Relaxed structures: P63mc GaN(10-10) on 6H SiC(10-10)

3 cells of GaN(10-10) on 1 of SiC(10-10), with [1-210] along [1-210]; the film is strained by −3.0% and −3.4% in the plane and +2.2% along its normal. The learned potential PET-MAD placed the film on the substrate, for up to three pairs of terminations. DFT then relaxed up to 6 Å on each side of the interface, with the rest of the substrate held and the rest of the film rigid, and the same atoms of each slab alone.

The interface (42 C, 42 Ga, 42 N and 42 Si atoms), relaxed in r2SCAN+rVV10:
168
Lattice="3.0743 0 0 0 15.0858 0 0 0 50.4" pbc="T T F"
Si 1.538 5.045 6.645
C 1.537 11.921 6.668
C 1.533 6.829 6.785
Si 1.532 10.199 6.914
Si 3.07 7.479 7.467
C 3.07 9.378 7.501
C 0.001 1.846 7.68
Si 3.073 0.132 7.805
Si 1.537 2.516 8.379
C 1.538 4.379 8.448
Si 1.536 12.536 8.377
C 1.537 14.413 8.407
Si 0.001 5.031 9.313
C 3.073 6.912 9.325
Si 3.073 10.065 9.34
C 3.074 11.944 9.318
Si 1.537 0.032 10.237
C 1.537 1.903 10.227
Si 1.535 7.527 10.195
C 1.536 9.428 10.198
Si 3.074 2.523 11.09
C 0.001 4.409 11.097
Si 3.074 12.567 11.088
C 3.074 14.45 11.087
Si 1.537 5.031 11.98
C 1.537 6.916 11.98
Si 1.537 10.062 11.98
C 1.537 11.948 11.98
Si 0 0.004 12.867
C 0 1.895 12.867
Si 0 7.547 12.867
C 0 9.438 12.867
Si 1.537 2.519 13.755
C 1.537 4.405 13.755
Si 1.537 12.574 13.755
C 1.537 14.459 13.755
Si 0 5.031 14.642
C 0 6.916 14.642
Si 0 10.062 14.642
C 0 11.948 14.642
Si 1.537 0.004 15.53
C 1.537 1.895 15.53
Si 1.537 7.547 15.53
C 1.537 9.438 15.53
Si 0 2.519 16.417
C 0 4.405 16.417
Si 0 12.574 16.417
C 0 14.459 16.417
Si 1.537 5.031 17.305
C 1.537 6.916 17.305
Si 1.537 10.062 17.305
C 1.537 11.948 17.305
Si 0 0.004 18.192
C 0 1.895 18.192
Si 0 7.547 18.192
C 0 9.438 18.192
Si 1.537 2.519 19.08
C 1.537 4.405 19.08
Si 1.537 12.574 19.08
C 1.537 14.459 19.08
Si 3.066 5.043 19.958
C 3.01 6.932 20.019
Si 3.031 10.039 20.012
C 3.074 11.928 19.964
Si 1.603 0.001 20.823
C 1.608 1.894 20.838
Si 1.449 7.548 20.959
C 1.476 9.437 20.95
Si 0.081 2.551 21.708
C 3.069 4.435 21.704
Si 0.042 12.545 21.723
C 0.078 14.425 21.68
Si 1.506 5.049 22.635
C 1.572 11.897 22.642
C 1.35 6.934 22.812
Si 1.427 10.019 22.777
Si 0.182 0.028 23.401
C 0.213 1.871 23.447
C 2.925 9.447 23.733
Si 2.831 7.551 23.773
Si 1.776 2.523 24.298
C 1.67 4.305 24.251
Si 1.817 12.736 24.253
C 1.727 14.526 24.255
N 2.518 7.096 25.555
Ga 2.48 10.059 25.658
Ga 2.206 5.154 25.845
N 2.078 12.015 25.817
N 1.96 2.024 26.002
Ga 1.95 0.104 26.074
Ga 0.916 7.649 26.682
N 0.924 9.563 26.761
Ga 0.452 2.718 26.94
N 0.614 4.622 26.946
Ga 0.533 12.644 26.884
N 0.418 14.546 27.014
N 0.738 7.111 28.583
Ga 0.744 10.117 28.633
N 0.559 2.038 28.738
Ga 0.63 5.197 28.731
N 0.615 12.037 28.683
Ga 0.545 0.12 28.792
Ga 2.259 7.669 29.63
Ga 2.106 2.665 29.693
N 2.163 4.581 29.702
N 2.272 9.578 29.661
Ga 2.151 12.657 29.666
N 2.088 14.573 29.725
Ga 2.177 0.119 31.517
N 2.176 2.038 31.503
Ga 2.177 5.147 31.517
N 2.176 7.066 31.503
Ga 2.177 10.176 31.517
N 2.176 12.095 31.503
Ga 0.639 2.633 32.483
N 0.64 4.552 32.498
Ga 0.639 7.662 32.483
N 0.64 9.58 32.498
Ga 0.639 12.69 32.483
N 0.64 14.609 32.498
Ga 0.64 0.119 34.334
N 0.639 2.038 34.32
Ga 0.64 5.147 34.334
N 0.639 7.066 34.32
Ga 0.64 10.176 34.334
N 0.639 12.095 34.32
Ga 2.176 2.633 35.3
N 2.177 4.552 35.315
Ga 2.176 7.662 35.3
N 2.177 9.58 35.315
Ga 2.176 12.69 35.3
N 2.177 14.609 35.315
N 2.176 2.038 37.137
N 2.176 7.066 37.137
N 2.176 12.095 37.137
Ga 2.177 0.119 37.151
Ga 2.177 5.147 37.151
Ga 2.177 10.176 37.151
Ga 0.639 2.633 38.117
N 0.64 4.552 38.132
Ga 0.639 7.662 38.117
N 0.64 9.58 38.132
Ga 0.639 12.69 38.117
N 0.64 14.609 38.132
N 0.64 2.028 39.947
N 0.64 7.057 39.947
N 0.64 12.085 39.947
Ga 0.641 0.108 39.978
Ga 0.641 5.137 39.978
Ga 0.641 10.165 39.978
Ga 2.177 2.651 40.881
Ga 2.177 7.68 40.881
Ga 2.177 12.709 40.881
N 2.178 4.559 40.956
N 2.178 9.588 40.956
N 2.178 14.616 40.956
N 2.178 2.015 42.758
N 2.178 7.044 42.758
N 2.178 12.072 42.758
Ga 2.18 0.108 42.867
Ga 2.18 5.137 42.867
Ga 2.18 10.166 42.867
Ga 0.641 2.804 43.477
Ga 0.641 7.833 43.477
Ga 0.641 12.861 43.477
N 0.642 4.579 43.787
N 0.642 9.608 43.787
N 0.642 14.636 43.787

The strained slab of P63mc GaN(10-10) alone (42 Ga and 42 N atoms), relaxed in r2SCAN+rVV10:
84
Lattice="3.0743 0 0 0 15.0858 0 0 0 32" pbc="T T F"
N 2.207 2.048 7.036
N 2.207 7.077 7.035
N 2.207 12.105 7.036
Ga 2.207 0.27 7.326
Ga 2.207 5.299 7.326
Ga 2.207 10.328 7.326
Ga 0.67 2.608 7.942
Ga 0.67 7.637 7.942
Ga 0.67 12.665 7.942
N 0.67 4.516 8.056
N 0.67 9.544 8.056
N 0.67 14.573 8.056
Ga 0.67 0.123 9.932
N 0.67 2.029 9.864
Ga 0.67 5.152 9.932
N 0.67 7.057 9.863
Ga 0.67 10.18 9.932
N 0.67 12.086 9.864
Ga 2.207 2.609 10.835
Ga 2.207 7.638 10.835
Ga 2.207 12.666 10.835
N 2.207 4.53 10.868
N 2.207 9.558 10.868
N 2.207 14.587 10.868
Ga 2.207 0.106 12.7
N 2.206 2.025 12.685
Ga 2.207 5.134 12.7
N 2.206 7.054 12.685
Ga 2.207 10.163 12.7
N 2.206 12.082 12.685
Ga 0.669 2.62 13.666
N 0.67 4.539 13.681
Ga 0.669 7.649 13.666
N 0.67 9.568 13.681
Ga 0.669 12.677 13.666
N 0.67 14.596 13.681
Ga 0.67 0.106 15.517
N 0.668 2.025 15.502
Ga 0.67 5.134 15.517
N 0.668 7.054 15.502
Ga 0.67 10.163 15.517
N 0.668 12.082 15.502
Ga 2.206 2.62 16.483
N 2.207 4.539 16.497
Ga 2.206 7.649 16.483
N 2.207 9.568 16.497
Ga 2.206 12.677 16.483
N 2.207 14.596 16.497
Ga 2.207 0.106 18.334
N 2.206 2.025 18.319
Ga 2.207 5.134 18.334
N 2.206 7.054 18.319
Ga 2.207 10.163 18.334
N 2.206 12.082 18.319
Ga 0.669 2.62 19.3
N 0.67 4.539 19.314
Ga 0.669 7.649 19.3
N 0.67 9.568 19.314
Ga 0.669 12.677 19.3
N 0.67 14.596 19.314
N 0.67 2.015 21.13
N 0.67 7.044 21.13
N 0.67 12.072 21.13
Ga 0.671 0.095 21.161
Ga 0.671 5.124 21.161
Ga 0.671 10.153 21.161
Ga 2.207 2.639 22.064
N 2.207 4.546 22.139
Ga 2.207 7.667 22.064
N 2.207 9.575 22.139
Ga 2.207 12.696 22.064
N 2.207 14.603 22.139
N 2.208 2.002 23.94
N 2.208 7.031 23.94
N 2.208 12.06 23.94
Ga 2.209 0.096 24.05
Ga 2.209 5.124 24.05
Ga 2.209 10.153 24.05
Ga 0.671 2.791 24.659
Ga 0.671 7.82 24.659
Ga 0.671 12.848 24.659
N 0.672 4.566 24.97
N 0.672 9.595 24.97
N 0.672 14.624 24.97

The interface (42 C, 42 Ga, 42 N and 42 Si atoms), relaxed in r2SCAN+rVV10:
168
Lattice="3.0743 0 0 0 15.0858 0 0 0 50.4" pbc="T T F"
C 1.539 1.813 6.545
Si 1.536 0.103 6.616
Si 0 2.552 7.187
C 0.001 14.342 7.199
Si 3.072 12.49 7.296
C 3.072 4.348 7.421
Si 1.535 5.103 8.034
C 1.536 11.892 8.167
C 1.534 6.904 8.289
Si 1.535 10.034 8.308
Si 3.071 7.5 9.006
Si 0.001 0.03 9.08
C 0.001 1.878 9.069
C 3.072 9.418 9.08
Si 1.538 2.534 9.925
C 1.538 4.403 9.95
C 1.538 14.433 9.921
Si 1.536 12.566 9.966
Si 0 5.029 10.809
C 3.074 11.932 10.827
C 3.074 6.921 10.854
Si 3.073 10.047 10.873
Si 1.537 0.019 11.724
C 1.537 1.891 11.721
Si 1.536 7.52 11.714
C 1.536 9.431 11.723
Si 0 2.519 12.606
C 0 4.405 12.606
Si 0 12.574 12.606
C 0 14.459 12.606
Si 1.537 5.031 13.494
C 1.537 6.916 13.494
Si 1.537 10.062 13.494
C 1.537 11.948 13.494
Si 0 0.004 14.381
C 0 1.895 14.381
Si 0 7.547 14.381
C 0 9.438 14.381
Si 1.537 2.519 15.269
C 1.537 4.405 15.269
Si 1.537 12.574 15.269
C 1.537 14.459 15.269
Si 0 5.031 16.156
C 0 6.916 16.156
Si 0 10.062 16.156
C 0 11.948 16.156
Si 1.537 0.004 17.044
C 1.537 1.895 17.044
Si 1.537 7.547 17.044
C 1.537 9.438 17.044
Si 0 2.519 17.931
C 0 4.405 17.931
Si 0 12.574 17.931
C 0 14.459 17.931
Si 1.537 5.031 18.819
C 1.537 6.916 18.819
Si 1.537 10.062 18.819
C 1.537 11.948 18.819
Si 0.006 7.547 19.647
C 0.001 9.437 19.635
C 0.018 1.881 19.766
Si 0.007 15.081 19.767
C 1.528 4.364 20.576
Si 1.498 12.593 20.641
Si 1.561 2.484 20.689
C 1.544 14.47 20.696
Si 3.061 4.982 21.428
C 0.032 6.872 21.364
Si 3.072 10.085 21.367
C 3.015 11.966 21.546
C 1.543 9.426 22.135
Si 1.578 7.54 22.169
C 1.607 1.856 22.576
Si 1.571 15.055 22.56
C 3.029 4.335 23.186
Si 2.949 12.571 23.397
Si 0.092 2.495 23.485
C 0.039 14.435 23.478
C 1.638 6.895 23.879
Si 1.543 9.981 23.878
Si 1.475 5.05 23.978
C 1.339 11.845 24.25
C 0.02 9.326 24.609
Si 0.116 7.53 24.685
N 0.323 2.045 25.349
Ga 0.355 0.03 25.455
N 0.867 11.95 25.793
Ga 0.653 5.05 26.182
N 0.319 6.985 26.331
Ga 0.371 10.107 26.318
Ga 1.953 2.531 26.616
N 1.954 14.631 26.649
Ga 2.281 12.726 26.765
N 2.188 4.382 27.116
Ga 1.871 7.628 27.233
N 1.902 9.526 27.26
Ga 2.004 0.055 28.608
N 1.984 1.952 28.561
N 2.119 12.142 28.689
Ga 2.059 5.008 28.905
N 1.973 6.934 28.969
Ga 1.996 10.234 28.965
Ga 0.461 2.501 29.661
Ga 0.554 12.712 29.739
N 0.477 14.615 29.69
N 0.518 4.408 29.842
Ga 0.44 7.623 29.833
N 0.456 9.55 29.846
Ga 0.487 0.07 31.619
N 0.486 1.99 31.604
Ga 0.487 5.099 31.619
N 0.486 7.019 31.604
Ga 0.487 10.128 31.619
N 0.486 12.047 31.604
Ga 2.023 2.585 32.585
N 2.025 4.504 32.599
Ga 2.023 7.613 32.585
N 2.025 9.532 32.599
Ga 2.023 12.642 32.585
N 2.025 14.561 32.599
Ga 2.024 0.07 34.435
N 2.023 1.99 34.421
Ga 2.024 5.099 34.435
N 2.023 7.019 34.421
Ga 2.024 10.128 34.435
N 2.023 12.047 34.421
Ga 0.486 2.585 35.401
N 0.487 4.504 35.416
Ga 0.486 7.613 35.401
N 0.487 9.532 35.416
Ga 0.486 12.642 35.401
N 0.487 14.561 35.416
N 0.486 1.99 37.238
N 0.486 7.019 37.238
N 0.486 12.047 37.238
Ga 0.487 0.07 37.252
Ga 0.487 5.099 37.252
Ga 0.487 10.128 37.252
Ga 2.023 2.585 38.218
N 2.025 4.504 38.233
Ga 2.023 7.613 38.218
N 2.025 9.532 38.233
Ga 2.023 12.642 38.218
N 2.025 14.561 38.233
N 2.024 1.98 40.049
N 2.024 7.008 40.049
N 2.024 12.037 40.049
Ga 2.026 0.06 40.079
Ga 2.026 5.089 40.079
Ga 2.026 10.117 40.079
Ga 0.487 2.603 40.982
Ga 0.487 7.632 40.982
Ga 0.487 12.661 40.982
N 0.488 4.511 41.057
N 0.488 9.54 41.057
N 0.488 14.568 41.057
N 0.488 1.967 42.859
N 0.488 6.996 42.859
N 0.488 12.024 42.859
Ga 0.49 0.06 42.968
Ga 0.49 5.089 42.968
Ga 0.49 10.118 42.968
Ga 2.025 2.756 43.578
Ga 2.025 7.785 43.578
Ga 2.025 12.813 43.578
N 2.027 4.531 43.888
N 2.027 9.56 43.888
N 2.027 14.588 43.888
